Relaxed structures from a DFT study of AsH3 adsorbed on AlN(0001), with NH2 on three in four of the top Al atoms and NH3 on the rest

They can include metastable forms and reference structures, such as a clean host or a free molecule. Learned potentials proposed many of the starting structures, and made any amorphous part.

A slab (Al48AsH39N60), relaxed in r2SCAN+rVV10 with the first 57 atoms held:
148
Lattice="10.7517 0 0 -5.3759 9.3113 0 0 0 29" pbc="T T F"
H 1.787 0.009 5
H -0.886 1.552 5
H 1.786 3.095 5
H 7.163 3.113 5
H 4.49 4.656 5
H 1.787 6.216 5
H 7.163 6.199 5
H -0.885 7.759 5
H 1.787 9.303 5
N 7.169 0.002 6.022
N 4.48 1.552 6.023
N 9.854 1.552 6.022
N 1.793 3.106 6.022
N 7.169 3.103 6.022
N -0.896 4.656 6.023
N 4.478 4.656 6.022
N -3.583 6.209 6.023
N 1.793 6.206 6.022
N -0.897 7.76 6.023
N 4.48 7.759 6.023
N -3.583 9.31 6.023
Al 3.621 0.063 6.587
Al 0.896 1.552 6.617
Al 6.199 1.552 6.587
Al 3.62 3.041 6.587
Al -1.755 3.167 6.587
Al 0.823 4.656 6.587
Al 6.272 4.656 6.617
Al -1.755 6.144 6.587
Al 3.62 6.271 6.587
Al 0.896 7.76 6.617
Al 6.199 7.759 6.587
Al 3.621 9.248 6.587
N 3.584 0 8.482
N 8.96 0 8.482
N 0.896 1.552 8.482
N 6.272 1.552 8.482
N -1.792 3.104 8.482
N 3.584 3.104 8.482
N 0.896 4.656 8.482
N 6.272 4.656 8.482
N -1.792 6.207 8.482
N 3.584 6.207 8.482
N -4.48 7.759 8.482
N 0.896 7.759 8.482
Al 1.792 0 9.07
Al 7.168 0 9.07
Al -0.896 1.552 9.07
Al 4.48 1.552 9.07
Al 1.792 3.104 9.07
Al 7.168 3.104 9.07
Al -0.896 4.656 9.07
Al 4.48 4.656 9.07
Al -3.584 6.207 9.07
Al 1.792 6.207 9.07
Al -0.896 7.759 9.07
Al 4.48 7.759 9.07
N 1.791 0.007 10.945
N 7.162 6.203 10.945
N -0.889 7.756 10.945
N -0.893 1.549 10.951
N 4.481 1.554 10.957
N 1.787 3.103 10.951
N 7.169 3.108 10.952
N -0.895 4.654 10.958
N 4.483 4.652 10.951
N 1.794 6.212 10.951
N 4.477 7.759 10.958
N 1.788 9.31 10.952
Al 8.953 0.003 11.567
Al 0.895 1.554 11.581
Al 6.278 1.556 11.567
Al 3.576 3.107 11.566
Al 8.96 3.097 11.568
Al 0.902 4.661 11.567
Al 6.271 4.654 11.583
Al -1.798 6.211 11.553
Al 3.585 6.199 11.567
Al -4.474 7.761 11.552
Al 0.898 7.759 11.582
Al -1.792 9.304 11.551
N -1.805 6.212 13.428
N -4.471 7.767 13.426
N -1.788 9.299 13.425
N 0.895 1.554 13.459
N 6.275 1.564 13.451
N -1.783 3.095 13.452
N 3.564 3.099 13.451
N 0.901 4.675 13.453
N 6.27 4.655 13.462
N 3.597 6.193 13.453
N 0.898 7.759 13.461
N 3.572 9.308 13.452
Al 4.474 1.545 13.967
Al -0.9 4.665 13.971
Al 4.489 7.758 13.97
Al 1.802 0.004 14.053
Al 7.154 0.005 14.089
Al 9.859 1.538 14.09
Al 1.768 3.11 14.085
Al 7.178 3.113 14.09
Al 4.485 4.631 14.087
Al 1.809 6.224 14.086
Al 7.159 6.213 14.064
Al -0.897 7.749 14.063
N 1.868 0.087 15.915
N 7.003 0.057 15.933
N 9.893 1.383 15.935
N 4.421 1.463 15.898
N 1.578 3.166 15.926
N 7.296 3.217 15.933
N 4.53 4.44 15.929
N -0.943 4.751 15.902
N 7.038 6.233 15.926
N 1.949 6.362 15.928
N -0.857 7.639 15.925
N 4.577 7.748 15.902
H 1.014 0.557 16.217
H 5.21 0.881 16.208
H 3.521 1.02 16.172
H -1.842 4.361 16.211
H 7.054 5.264 16.243
H -0.874 5.754 16.176
H 5.41 7.186 16.178
H -0.033 8.145 16.247
H 4.686 8.721 16.215
H 4.511 2.41 16.274
H -0.169 4.193 16.274
H 3.704 7.354 16.265
H 7.178 0.921 16.423
H 9.059 1.104 16.429
H 7.959 2.64 16.428
H 1.777 4.042 16.39
H 3.676 4.176 16.4
H 2.593 5.744 16.401
H -2.927 6.655 16.404
H -1.626 8.105 16.392
H -3.559 8.492 16.367
H -0.348 2.078 16.464
H 1.888 2.409 16.521
H 6.44 3.31 16.465
H 5.042 5.088 16.511
H 1.127 6.486 16.504
H 1.974 8.581 16.466
H -2.288 8.841 18.829
H 0.983 0.1 18.863
As 2.306 0.798 19.106
H 2.249 0.5 20.598

A slab (Al48AsH39N60), relaxed in r2SCAN+rVV10 with the first 57 atoms held:
148
Lattice="10.7517 0 0 -5.3759 9.3113 0 0 0 29" pbc="T T F"
H 1.787 0.009 5
H -0.886 1.552 5
H 1.786 3.095 5
H 7.163 3.113 5
H 4.49 4.656 5
H 1.787 6.216 5
H 7.163 6.199 5
H -0.885 7.759 5
H 1.787 9.303 5
N 7.169 0.002 6.022
N 4.48 1.552 6.023
N 9.854 1.552 6.022
N 1.793 3.106 6.022
N 7.169 3.103 6.022
N -0.896 4.656 6.023
N 4.478 4.656 6.022
N -3.583 6.209 6.023
N 1.793 6.206 6.022
N -0.897 7.76 6.023
N 4.48 7.759 6.023
N -3.583 9.31 6.023
Al 3.621 0.063 6.587
Al 0.896 1.552 6.617
Al 6.199 1.552 6.587
Al 3.62 3.041 6.587
Al -1.755 3.167 6.587
Al 0.823 4.656 6.587
Al 6.272 4.656 6.617
Al -1.755 6.144 6.587
Al 3.62 6.271 6.587
Al 0.896 7.76 6.617
Al 6.199 7.759 6.587
Al 3.621 9.248 6.587
N 3.584 0 8.482
N 8.96 0 8.482
N 0.896 1.552 8.482
N 6.272 1.552 8.482
N -1.792 3.104 8.482
N 3.584 3.104 8.482
N 0.896 4.656 8.482
N 6.272 4.656 8.482
N -1.792 6.207 8.482
N 3.584 6.207 8.482
N -4.48 7.759 8.482
N 0.896 7.759 8.482
Al 1.792 0 9.07
Al 7.168 0 9.07
Al -0.896 1.552 9.07
Al 4.48 1.552 9.07
Al 1.792 3.104 9.07
Al 7.168 3.104 9.07
Al -0.896 4.656 9.07
Al 4.48 4.656 9.07
Al -3.584 6.207 9.07
Al 1.792 6.207 9.07
Al -0.896 7.759 9.07
Al 4.48 7.759 9.07
N 1.79 0.007 10.945
N 7.162 6.203 10.945
N -0.889 7.757 10.945
N -0.892 1.549 10.952
N 4.481 1.554 10.958
N 1.787 3.103 10.951
N 7.169 3.108 10.952
N -0.894 4.654 10.957
N 4.483 4.652 10.951
N 1.794 6.212 10.951
N 4.478 7.759 10.958
N 1.788 9.31 10.951
Al 8.954 0.003 11.568
Al 0.895 1.554 11.583
Al 6.278 1.556 11.567
Al 3.576 3.107 11.567
Al 8.96 3.096 11.566
Al 0.903 4.661 11.566
Al 6.271 4.654 11.582
Al -1.798 6.211 11.551
Al 3.586 6.199 11.567
Al -4.474 7.763 11.553
Al 0.898 7.759 11.581
Al -1.793 9.305 11.552
N -1.805 6.211 13.425
N -4.47 7.768 13.428
N -1.79 9.299 13.426
N 0.896 1.554 13.462
N 6.275 1.563 13.452
N -1.783 3.095 13.45
N 3.564 3.099 13.452
N 0.902 4.675 13.451
N 6.27 4.654 13.461
N 3.598 6.193 13.453
N 0.898 7.759 13.459
N 3.572 9.308 13.452
Al 4.474 1.544 13.97
Al -0.899 4.664 13.966
Al 4.489 7.758 13.971
Al 1.801 0.004 14.064
Al 7.154 0.004 14.09
Al 9.858 1.538 14.089
Al 1.768 3.111 14.087
Al 7.179 3.113 14.089
Al 4.486 4.632 14.086
Al 1.809 6.225 14.086
Al 7.159 6.213 14.063
Al -0.897 7.749 14.055
N 1.878 0.1 15.926
N 7.002 0.053 15.935
N 9.89 1.385 15.933
N 4.422 1.472 15.902
N 1.58 3.169 15.928
N 7.299 3.219 15.933
N 4.535 4.441 15.928
N -0.942 4.75 15.896
N 7.042 6.234 15.924
N 1.952 6.361 15.926
N -0.859 7.648 15.918
N 4.585 7.753 15.902
H 1.032 0.571 16.242
H 5.21 0.89 16.214
H 3.518 1.031 16.177
H -1.841 4.359 16.207
H 7.07 5.267 16.245
H -0.876 5.753 16.169
H 5.42 7.191 16.176
H -0.027 8.152 16.224
H 4.698 8.727 16.211
H 4.517 2.424 16.266
H -0.167 4.198 16.272
H 3.715 7.363 16.273
H 7.178 0.915 16.428
H 9.058 1.1 16.428
H 7.96 2.635 16.424
H 1.779 4.04 16.399
H 3.677 4.193 16.4
H 2.61 5.753 16.392
H -2.923 6.669 16.393
H -1.62 8.14 16.371
H -3.525 8.519 16.405
H -0.353 2.079 16.465
H 1.888 2.402 16.511
H 6.444 3.313 16.466
H 5.052 5.093 16.504
H 1.142 6.475 16.521
H 1.972 8.574 16.465
H -1.963 6.484 18.73
H -0.743 8.277 18.968
As -0.521 6.784 19.092
H -0.844 6.807 20.579

A slab (Al48AsH39N60), relaxed in r2SCAN+rVV10 with the first 57 atoms held:
148
Lattice="10.7517 0 0 -5.3759 9.3113 0 0 0 29" pbc="T T F"
H 1.787 0.009 5
H -0.886 1.552 5
H 1.786 3.095 5
H 7.163 3.113 5
H 4.49 4.656 5
H 1.787 6.216 5
H 7.163 6.199 5
H -0.885 7.759 5
H 1.787 9.303 5
N 7.169 0.002 6.022
N 4.48 1.552 6.023
N 9.854 1.552 6.022
N 1.793 3.106 6.022
N 7.169 3.103 6.022
N -0.896 4.656 6.023
N 4.478 4.656 6.022
N -3.583 6.209 6.023
N 1.793 6.206 6.022
N -0.897 7.76 6.023
N 4.48 7.759 6.023
N -3.583 9.31 6.023
Al 3.621 0.063 6.587
Al 0.896 1.552 6.617
Al 6.199 1.552 6.587
Al 3.62 3.041 6.587
Al -1.755 3.167 6.587
Al 0.823 4.656 6.587
Al 6.272 4.656 6.617
Al -1.755 6.144 6.587
Al 3.62 6.271 6.587
Al 0.896 7.76 6.617
Al 6.199 7.759 6.587
Al 3.621 9.248 6.587
N 3.584 0 8.482
N 8.96 0 8.482
N 0.896 1.552 8.482
N 6.272 1.552 8.482
N -1.792 3.104 8.482
N 3.584 3.104 8.482
N 0.896 4.656 8.482
N 6.272 4.656 8.482
N -1.792 6.207 8.482
N 3.584 6.207 8.482
N -4.48 7.759 8.482
N 0.896 7.759 8.482
Al 1.792 0 9.07
Al 7.168 0 9.07
Al -0.896 1.552 9.07
Al 4.48 1.552 9.07
Al 1.792 3.104 9.07
Al 7.168 3.104 9.07
Al -0.896 4.656 9.07
Al 4.48 4.656 9.07
Al -3.584 6.207 9.07
Al 1.792 6.207 9.07
Al -0.896 7.759 9.07
Al 4.48 7.759 9.07
N 1.791 0.007 10.945
N 7.162 6.203 10.945
N -0.889 7.756 10.945
N -0.893 1.549 10.951
N 4.481 1.554 10.957
N 1.787 3.103 10.951
N 7.169 3.109 10.952
N -0.895 4.654 10.958
N 4.483 4.652 10.951
N 1.794 6.212 10.951
N 4.478 7.759 10.958
N 1.788 9.31 10.952
Al 8.953 0.003 11.567
Al 0.895 1.554 11.581
Al 6.278 1.556 11.566
Al 3.576 3.107 11.566
Al 8.96 3.097 11.568
Al 0.903 4.661 11.567
Al 6.271 4.654 11.583
Al -1.798 6.211 11.553
Al 3.585 6.199 11.567
Al -4.474 7.762 11.552
Al 0.898 7.759 11.582
Al -1.792 9.304 11.551
N -1.805 6.212 13.428
N -4.47 7.767 13.426
N -1.788 9.299 13.425
N 0.895 1.554 13.459
N 6.275 1.564 13.45
N -1.783 3.095 13.452
N 3.564 3.099 13.451
N 0.902 4.675 13.453
N 6.27 4.655 13.462
N 3.598 6.193 13.452
N 0.898 7.759 13.461
N 3.572 9.308 13.452
Al 4.474 1.545 13.966
Al -0.899 4.665 13.971
Al 4.489 7.758 13.97
Al 1.802 0.004 14.055
Al 7.154 0.005 14.089
Al 9.859 1.538 14.09
Al 1.768 3.11 14.085
Al 7.178 3.113 14.09
Al 4.485 4.631 14.087
Al 1.81 6.225 14.086
Al 7.159 6.213 14.064
Al -0.897 7.749 14.063
N 1.87 0.088 15.917
N 7.003 0.057 15.933
N 9.893 1.383 15.935
N 4.421 1.464 15.896
N 1.579 3.166 15.926
N 7.295 3.217 15.933
N 4.529 4.44 15.928
N -0.944 4.75 15.902
N 7.038 6.232 15.926
N 1.949 6.363 15.928
N -0.856 7.638 15.924
N 4.578 7.75 15.902
H 1.018 0.557 16.223
H 5.21 0.882 16.206
H 3.52 1.021 16.17
H -1.843 4.361 16.211
H 7.053 5.264 16.242
H -0.874 5.754 16.176
H 5.412 7.187 16.177
H -0.033 8.145 16.246
H 4.687 8.723 16.214
H 4.512 2.412 16.272
H -0.17 4.192 16.274
H 3.706 7.356 16.266
H 7.178 0.92 16.424
H 9.059 1.104 16.429
H 7.958 2.639 16.428
H 1.776 4.04 16.392
H 3.675 4.176 16.399
H 2.594 5.745 16.4
H -2.927 6.655 16.405
H -1.626 8.102 16.392
H -3.553 8.493 16.37
H -0.347 2.077 16.465
H 1.887 2.408 16.521
H 6.44 3.311 16.465
H 5.04 5.09 16.511
H 1.127 6.485 16.504
H 1.972 8.58 16.466
H -2.013 8.993 18.756
H -4.172 9.229 18.956
As 2.416 0.815 19.097
H 2.522 0.524 20.587
